Relaxed crystal structures

Sc2ZrTe4 (C2/m), relaxed in r2SCAN:
{"group": "C2/m", "cell": {"a": 15.095, "b": 4.137, "c": 7.322, "beta": 118.54}, "sites": [["Sc", "4i", 0.248, 0, 0.2261], ["Zr", "2a", 0, 0, 0], ["Te", "4i", 0.1186, 0, 0.7816], ["Te", "4i", 0.373, 0, 0.7001]]}

Sc4Zn3Al (R-3m), relaxed in r2SCAN:
{"group": "R-3m", "cell": {"a": 4.729, "c": 23.178}, "sites": [["Sc", "6c", 0, 0, 0.1227], ["Sc", "6c", 0, 0, 0.3728], ["Zn", "3a", 0, 0, 0], ["Zn", "6c", 0, 0, 0.2478], ["Al", "3b", 0, 0, 0.5]]}

Sc2CoIn (P4/mmm), relaxed in r2SCAN:
{"group": "P4/mmm", "cell": {"a": 3.276, "c": 7.121}, "sites": [["Sc", "2g", 0, 0, 0.2111], ["Co", "1c", 0.5, 0.5, 0], ["In", "1d", 0.5, 0.5, 0.5]]}

Sc11Pt4Al9 (Cmmm), relaxed in r2SCAN:
{"group": "Cmmm", "cell": {"a": 13.483, "b": 20.35, "c": 3.322}, "sites": [["Sc", "2a", 0, 0, 0], ["Sc", "4g", 0.304, 0, 0], ["Sc", "4i", 0, 0.1611, 0], ["Sc", "4i", 0, 0.3714, 0], ["Sc", "8p", 0.2352, 0.1746, 0], ["Pt", "8q", 0.1568, 0.3974, 0.5], ["Al", "2c", 0.5, 0, 0.5], ["Al", "8q", 0.1027, 0.2649, 0.5], ["Al", "8q", 0.1435, 0.071, 0.5]]}
